Relaxed structures from a DFT study of the etch step *NbF + *F → NbF2(g) (the Nb is an adatom, and takes F from the terrace) on Nb(110) with 0.8 F per nm² on its terrace

They can include metastable forms and reference structures, such as a clean host or a free molecule. Learned potentials proposed many of the starting structures, and made any amorphous part.

A slab (2 F and 65 Nb atoms), relaxed in r2SCAN+rVV10 with the first 32 atoms held:
67
Lattice="11.4108 0 0 -3.8036 10.7582 0 0 0 22.5" pbc="T T F"
Nb 0.951 1.345 6
Nb 3.804 1.345 6
Nb 6.656 1.345 6
Nb 9.509 1.345 6
Nb 0 4.034 6
Nb 2.853 4.034 6
Nb 5.705 4.034 6
Nb 8.558 4.034 6
Nb -0.951 6.724 6
Nb 1.902 6.724 6
Nb 4.755 6.724 6
Nb 7.607 6.724 6
Nb -1.902 9.413 6
Nb 0.951 9.413 6
Nb 3.804 9.413 6
Nb 6.656 9.413 6
Nb 0 0 8.329
Nb 2.853 0 8.329
Nb 5.705 0 8.329
Nb 8.558 0 8.329
Nb -0.951 2.69 8.329
Nb 1.902 2.69 8.329
Nb 4.755 2.69 8.329
Nb 7.607 2.69 8.329
Nb -1.902 5.379 8.329
Nb 0.951 5.379 8.329
Nb 3.804 5.379 8.329
Nb 6.656 5.379 8.329
Nb -2.853 8.069 8.329
Nb 0 8.069 8.329
Nb 2.853 8.069 8.329
Nb 5.705 8.069 8.329
Nb 2.82 4.032 10.629
Nb 5.73 4.048 10.643
Nb 4.774 6.762 10.635
Nb -1.905 9.423 10.633
Nb 6.692 9.396 10.644
Nb 0.96 1.345 10.674
Nb 3.775 1.317 10.658
Nb 6.685 1.312 10.707
Nb 9.535 1.329 10.667
Nb -0.007 4.039 10.683
Nb 8.565 4.025 10.658
Nb -0.968 6.727 10.651
Nb 7.602 6.719 10.663
Nb 1.861 6.768 10.667
Nb 0.935 9.429 10.657
Nb 3.83 9.411 10.679
Nb 4.712 2.659 12.81
Nb 3.776 5.484 12.783
Nb 2.835 0.031 12.929
Nb 10.446 2.682 12.867
Nb 6.624 5.329 12.943
Nb 9.465 5.383 12.898
Nb 0.859 5.459 12.918
Nb 5.786 7.996 12.949
Nb -2.836 8.068 12.911
Nb -0.058 8.111 12.899
Nb 2.785 8.189 12.911
Nb -3.738 10.73 12.901
Nb 4.923 10.651 12.937
Nb 7.64 2.663 12.97
Nb 1.987 10.662 13.012
Nb 1.919 2.767 13.1
F 7.261 0.925 14.302
Nb 4.068 3.991 14.804
F 2.182 3.318 15.192

A slab (2 F and 65 Nb atoms), relaxed in r2SCAN+rVV10 with the first 32 atoms held:
67
Lattice="11.4108 0 0 -3.8036 10.7582 0 0 0 22.5" pbc="T T F"
Nb 0.951 1.345 6
Nb 3.804 1.345 6
Nb 6.656 1.345 6
Nb 9.509 1.345 6
Nb 0 4.034 6
Nb 2.853 4.034 6
Nb 5.705 4.034 6
Nb 8.558 4.034 6
Nb -0.951 6.724 6
Nb 1.902 6.724 6
Nb 4.755 6.724 6
Nb 7.607 6.724 6
Nb -1.902 9.413 6
Nb 0.951 9.413 6
Nb 3.804 9.413 6
Nb 6.656 9.413 6
Nb 0 0 8.329
Nb 2.853 0 8.329
Nb 5.705 0 8.329
Nb 8.558 0 8.329
Nb -0.951 2.69 8.329
Nb 1.902 2.69 8.329
Nb 4.755 2.69 8.329
Nb 7.607 2.69 8.329
Nb -1.902 5.379 8.329
Nb 0.951 5.379 8.329
Nb 3.804 5.379 8.329
Nb 6.656 5.379 8.329
Nb -2.853 8.069 8.329
Nb 0 8.069 8.329
Nb 2.853 8.069 8.329
Nb 5.705 8.069 8.329
Nb 3.798 1.297 10.646
Nb 2.82 4.017 10.626
Nb 5.71 4.049 10.629
Nb 4.771 6.752 10.645
Nb 6.662 9.406 10.63
Nb 0.96 1.342 10.708
Nb 6.685 1.32 10.673
Nb 9.515 1.344 10.672
Nb -0.021 4.037 10.675
Nb 8.54 4.043 10.683
Nb -0.96 6.721 10.657
Nb 1.879 6.743 10.667
Nb 7.59 6.737 10.659
Nb -1.897 9.415 10.659
Nb 0.956 9.401 10.657
Nb 3.815 9.405 10.656
Nb 4.732 2.615 12.797
Nb 3.714 5.43 12.826
Nb 7.635 2.653 12.917
Nb 10.388 2.723 12.894
Nb 0.879 5.386 12.931
Nb 9.5 5.395 12.894
Nb -0.021 8.08 12.922
Nb 5.708 8.054 12.903
Nb 8.537 8.074 12.854
Nb 2.796 8.158 12.943
Nb 1.974 10.645 12.94
Nb 4.816 10.73 12.909
Nb 1.934 2.726 13.015
Nb -3.79 10.728 12.967
Nb -0.905 10.722 12.961
Nb 6.584 5.339 13.071
F 1.402 1.006 14.328
Nb 4.481 4.145 14.817
F 6.339 4.875 15.191

A slab (2 F and 65 Nb atoms), relaxed in r2SCAN+rVV10 with the first 32 atoms held:
67
Lattice="11.4108 0 0 -3.8036 10.7582 0 0 0 22.5" pbc="T T F"
Nb 0.951 1.345 6
Nb 3.804 1.345 6
Nb 6.656 1.345 6
Nb 9.509 1.345 6
Nb 0 4.034 6
Nb 2.853 4.034 6
Nb 5.705 4.034 6
Nb 8.558 4.034 6
Nb -0.951 6.724 6
Nb 1.902 6.724 6
Nb 4.755 6.724 6
Nb 7.607 6.724 6
Nb -1.902 9.413 6
Nb 0.951 9.413 6
Nb 3.804 9.413 6
Nb 6.656 9.413 6
Nb 0 0 8.329
Nb 2.853 0 8.329
Nb 5.705 0 8.329
Nb 8.558 0 8.329
Nb -0.951 2.69 8.329
Nb 1.902 2.69 8.329
Nb 4.755 2.69 8.329
Nb 7.607 2.69 8.329
Nb -1.902 5.379 8.329
Nb 0.951 5.379 8.329
Nb 3.804 5.379 8.329
Nb 6.656 5.379 8.329
Nb -2.853 8.069 8.329
Nb 0 8.069 8.329
Nb 2.853 8.069 8.329
Nb 5.705 8.069 8.329
Nb 0.001 4.038 10.635
Nb 5.677 4.054 10.597
Nb -0.947 6.716 10.64
Nb -1.88 9.398 10.63
Nb 0.959 9.413 10.64
Nb 3.8 9.411 10.635
Nb 0.966 1.339 10.671
Nb 3.802 1.341 10.66
Nb 6.671 1.347 10.683
Nb 9.524 1.334 10.711
Nb 8.562 4.02 10.683
Nb 2.821 4.06 10.672
Nb 1.897 6.727 10.691
Nb 4.72 6.745 10.672
Nb 7.611 6.728 10.66
Nb 6.667 9.402 10.671
Nb 4.729 2.69 12.835
Nb 6.649 5.404 12.834
Nb 1.851 2.712 12.892
Nb -1.872 5.361 12.905
Nb 0.844 5.396 12.905
Nb -2.803 8.061 12.923
Nb -0.032 8.092 12.908
Nb 5.669 8.11 12.893
Nb 2.802 8.164 12.904
Nb -3.659 10.657 12.889
Nb -0.924 10.713 12.925
Nb 1.928 10.736 12.904
Nb 4.795 10.7 12.949
Nb -0.881 2.671 12.951
Nb 7.576 2.712 12.981
Nb 3.715 5.443 13.133
F 9.095 1.637 14.297
Nb 5.649 4.081 14.804
F 4.03 5.224 15.246

A molecule (2 F and 1 Nb atoms, net moment 3 μB), relaxed in r2SCAN+rVV10:
3
pbc="F F F"
Nb -0.043 -0.058 -0.214
F -1.481 1.101 0.121
F 1.524 -1.043 0.093

A slab (2 F and 65 Nb atoms), relaxed in r2SCAN+rVV10 with the first 32 atoms held:
67
Lattice="11.4108 0 0 -3.8036 10.7582 0 0 0 22.5" pbc="T T F"
Nb 0.951 1.345 6
Nb 3.804 1.345 6
Nb 6.656 1.345 6
Nb 9.509 1.345 6
Nb 0 4.034 6
Nb 2.853 4.034 6
Nb 5.705 4.034 6
Nb 8.558 4.034 6
Nb -0.951 6.724 6
Nb 1.902 6.724 6
Nb 4.755 6.724 6
Nb 7.607 6.724 6
Nb -1.902 9.413 6
Nb 0.951 9.413 6
Nb 3.804 9.413 6
Nb 6.656 9.413 6
Nb 0 0 8.329
Nb 2.853 0 8.329
Nb 5.705 0 8.329
Nb 8.558 0 8.329
Nb -0.951 2.69 8.329
Nb 1.902 2.69 8.329
Nb 4.755 2.69 8.329
Nb 7.607 2.69 8.329
Nb -1.902 5.379 8.329
Nb 0.951 5.379 8.329
Nb 3.804 5.379 8.329
Nb 6.656 5.379 8.329
Nb -2.853 8.069 8.329
Nb 0 8.069 8.329
Nb 2.853 8.069 8.329
Nb 5.705 8.069 8.329
Nb 0.945 1.336 10.649
Nb 2.853 4.034 10.603
Nb 8.558 4.034 10.644
Nb 4.76 6.733 10.649
Nb 0.951 9.414 10.645
Nb 6.656 9.413 10.639
Nb 3.83 1.334 10.683
Nb 6.665 1.338 10.696
Nb 9.513 1.342 10.654
Nb 5.724 4.012 10.683
Nb -0.019 4.056 10.682
Nb -0.96 6.73 10.696
Nb 1.875 6.734 10.682
Nb 7.602 6.727 10.654
Nb -1.907 9.416 10.654
Nb 3.808 9.41 10.655
Nb 1.898 2.684 12.805
Nb 3.807 5.385 12.805
Nb 7.702 2.651 12.907
Nb 10.425 2.707 12.879
Nb 6.692 5.363 12.879
Nb 9.413 5.418 12.907
Nb -0.068 8.145 12.907
Nb 2.825 8.096 12.879
Nb 5.711 8.078 12.926
Nb 8.487 8.119 12.921
Nb -0.924 10.73 12.879
Nb 1.969 10.682 12.907
Nb 4.825 10.708 12.921
Nb 7.601 10.75 12.925
Nb 4.821 2.643 13.151
Nb 0.885 5.426 13.15
Nb 2.853 4.035 14.836
F 4.482 2.881 15.246
F 1.224 5.191 15.246

A slab (2 F and 65 Nb atoms), relaxed in r2SCAN+rVV10 with the first 32 atoms held:
67
Lattice="11.4108 0 0 -3.8036 10.7582 0 0 0 22.5" pbc="T T F"
Nb 0.951 1.345 6
Nb 3.804 1.345 6
Nb 6.656 1.345 6
Nb 9.509 1.345 6
Nb 0 4.034 6
Nb 2.853 4.034 6
Nb 5.705 4.034 6
Nb 8.558 4.034 6
Nb -0.951 6.724 6
Nb 1.902 6.724 6
Nb 4.755 6.724 6
Nb 7.607 6.724 6
Nb -1.902 9.413 6
Nb 0.951 9.413 6
Nb 3.804 9.413 6
Nb 6.656 9.413 6
Nb 0 0 8.329
Nb 2.853 0 8.329
Nb 5.705 0 8.329
Nb 8.558 0 8.329
Nb -0.951 2.69 8.329
Nb 1.902 2.69 8.329
Nb 4.755 2.69 8.329
Nb 7.607 2.69 8.329
Nb -1.902 5.379 8.329
Nb 0.951 5.379 8.329
Nb 3.804 5.379 8.329
Nb 6.656 5.379 8.329
Nb -2.853 8.069 8.329
Nb 0 8.069 8.329
Nb 2.853 8.069 8.329
Nb 5.705 8.069 8.329
Nb 0.96 1.328 10.65
Nb 2.831 3.989 10.631
Nb 5.693 3.997 10.63
Nb 4.766 6.761 10.63
Nb 7.628 6.769 10.633
Nb 3.808 1.349 10.685
Nb 6.664 1.339 10.696
Nb 9.506 1.328 10.658
Nb 0.012 4.023 10.662
Nb 8.599 4.012 10.662
Nb -0.963 6.735 10.663
Nb 1.862 6.746 10.662
Nb -1.911 9.428 10.651
Nb 0.955 9.43 10.659
Nb 3.796 9.418 10.697
Nb 6.651 9.409 10.685
Nb 3.72 5.402 12.743
Nb 6.738 5.356 12.746
Nb 2.851 0.036 12.894
Nb 8.564 0.001 12.917
Nb -0.904 2.631 12.902
Nb 7.691 2.64 12.916
Nb 1.958 2.678 12.916
Nb -1.775 5.339 12.928
Nb 0.827 5.422 12.928
Nb -0.045 8.129 12.904
Nb 2.771 8.118 12.92
Nb 8.501 8.079 12.919
Nb 7.607 10.719 12.892
Nb 1.894 10.756 12.919
Nb 4.768 2.794 13.149
Nb 5.69 7.966 13.149
Nb 5.226 5.38 14.845
F 5.095 3.381 15.224
F 5.347 7.379 15.224

A slab (2 F and 65 Nb atoms), relaxed in r2SCAN+rVV10 with the first 32 atoms held:
67
Lattice="11.4108 0 0 -3.8036 10.7582 0 0 0 22.5" pbc="T T F"
Nb 0.951 1.345 6
Nb 3.804 1.345 6
Nb 6.656 1.345 6
Nb 9.509 1.345 6
Nb 0 4.034 6
Nb 2.853 4.034 6
Nb 5.705 4.034 6
Nb 8.558 4.034 6
Nb -0.951 6.724 6
Nb 1.902 6.724 6
Nb 4.755 6.724 6
Nb 7.607 6.724 6
Nb -1.902 9.413 6
Nb 0.951 9.413 6
Nb 3.804 9.413 6
Nb 6.656 9.413 6
Nb 0 0 8.329
Nb 2.853 0 8.329
Nb 5.705 0 8.329
Nb 8.558 0 8.329
Nb -0.951 2.69 8.329
Nb 1.902 2.69 8.329
Nb 4.755 2.69 8.329
Nb 7.607 2.69 8.329
Nb -1.902 5.379 8.329
Nb 0.951 5.379 8.329
Nb 3.804 5.379 8.329
Nb 6.656 5.379 8.329
Nb -2.853 8.069 8.329
Nb 0 8.069 8.329
Nb 2.853 8.069 8.329
Nb 5.705 8.069 8.329
Nb 3.769 1.311 10.634
Nb 2.822 4.009 10.632
Nb 5.735 4.06 10.632
Nb 4.79 6.757 10.634
Nb -1.922 9.419 10.649
Nb 6.676 9.409 10.648
Nb 6.693 1.313 10.663
Nb 0.954 1.351 10.684
Nb 9.525 1.352 10.656
Nb -0.007 4.039 10.695
Nb 8.566 4.029 10.695
Nb -0.966 6.717 10.657
Nb 7.605 6.718 10.683
Nb 1.865 6.757 10.664
Nb 0.935 9.423 10.662
Nb 3.819 9.404 10.663
Nb 4.805 2.619 12.748
Nb 3.752 5.449 12.746
Nb 0.038 0.01 12.894
Nb 2.82 0.052 12.922
Nb 7.684 2.629 12.918
Nb 10.459 2.682 12.916
Nb -1.898 5.385 12.915
Nb 0.873 5.44 12.919
Nb 5.738 8.017 12.92
Nb -0.075 8.095 12.904
Nb 8.519 8.06 12.893
Nb 2.772 8.177 12.928
Nb 1.983 10.651 12.927
Nb 4.829 10.735 12.903
Nb 1.998 2.735 13.149
Nb 6.561 5.334 13.148
Nb 4.277 4.038 14.847
F 2.432 3.255 15.223
F 6.122 4.82 15.223
